Relaxed surfaces of LaZnAsO (P4/nmm)

Miller indices refer to the conventional cell with roughly a = 4.1 Å, c = 9.0 Å. A slab's termination, or an adsorbate's site, needn't be the most stable one. Unless it was free, the lattice is the bulk crystal's, which may come from another functional.

A (102) slab (8 As, 8 La, 8 O and 8 Zn atoms), relaxed in r2SCAN+rVV10:
32
Lattice="4.0761 0 0 0 12.1629 0 0 0 26.2275" pbc="T T F"
O 3.057 8.717 7.894
Zn 3.057 2.611 8.13
As 3.057 0.13 8.243
La 3.057 6.491 8.62
La 1.019 9.616 8.619
As 1.019 3.827 8.668
Zn 1.019 1.199 9.284
O 1.019 7.384 9.349
Zn 3.057 12.11 10.784
O 3.057 6.044 10.877
As 3.057 9.604 11.321
La 3.057 3.744 11.542
La 1.019 6.941 11.737
As 1.019 1.082 11.873
O 1.019 4.657 12.36
Zn 1.019 10.758 12.357
O 3.057 3.277 13.868
Zn 3.057 9.339 13.87
As 3.057 6.852 14.355
La 3.057 0.993 14.491
La 1.019 4.19 14.686
As 1.019 10.493 14.906
O 1.019 1.89 15.351
Zn 1.019 7.987 15.444
O 3.057 0.551 16.879
Zn 3.057 6.735 16.943
La 1.019 1.443 17.607
As 3.057 4.107 17.56
La 3.057 10.48 17.609
As 1.019 7.804 17.984
Zn 1.019 5.323 18.098
O 1.019 11.38 18.334

A (103) slab (10 As, 10 La, 10 O and 10 Zn atoms), relaxed in r2SCAN+rVV10 with the first 13 atoms held:
40
Lattice="4.0761 0 0 0 15.1989 0 0 0 27.7675" pbc="T T F"
Zn 1.019 0.221 12.662
As 1.019 2.772 12.685
O 3.057 7.82 12.662
La 3.057 5.457 12.891
La 1.019 8.544 13.642
As 3.057 11.229 13.848
O 1.019 6.181 13.872
Zn 3.057 13.78 13.872
O 3.057 4.541 15.082
Zn 1.019 12.14 15.082
As 1.019 14.691 15.106
La 3.057 2.177 15.312
La 1.019 5.265 16.063
O 3.057 14.58 7.973
La 3.057 12.356 8.185
La 1.019 0.128 8.933
As 3.057 2.663 8.949
O 1.019 12.874 9.039
Zn 3.057 5.095 9.287
As 1.019 6.166 10.047
O 3.057 11.082 10.104
Zn 1.019 3.503 10.233
La 3.057 8.683 10.543
La 1.019 11.825 11.313
Zn 3.057 1.913 11.419
O 1.019 9.473 11.365
As 3.057 14.523 11.379
As 3.057 7.97 16.187
O 1.019 2.856 16.257
Zn 3.057 10.493 16.439
O 3.057 1.196 17.486
As 1.019 11.459 17.497
Zn 1.019 8.882 17.591
La 3.057 14.078 17.845
La 1.019 1.97 18.409
Zn 3.057 7.259 18.689
O 1.019 14.836 18.697
As 3.057 4.486 18.787
Zn 1.019 5.645 19.529
As 1.019 8.049 19.935

A (101) slab (6 As, 6 La, 6 O and 6 Zn atoms), relaxed in r2SCAN+rVV10:
24
Lattice="4.0761 0 0 0 9.9042 0 0 0 26.1898" pbc="T T F"
As 3.057 1.473 7.819
O 3.057 7.782 8.515
Zn 1.019 2.481 8.554
La 1.019 8.858 8.911
La 3.057 5.894 9.864
Zn 3.057 1.968 10.291
O 1.019 6.958 10.306
As 1.019 3.471 10.9
As 3.057 9.67 11.576
Zn 1.019 1.21 12.137
O 3.057 6.154 12.176
La 1.019 7.269 12.716
La 3.057 4.152 13.473
O 1.019 5.267 14.014
Zn 3.057 0.307 14.052
As 1.019 1.751 14.613
As 3.057 7.95 15.29
O 3.057 4.463 15.884
Zn 1.019 9.453 15.899
La 1.019 5.527 16.326
La 3.057 2.563 17.279
Zn 3.057 8.94 17.636
O 1.019 3.639 17.675
As 1.019 0.044 18.371
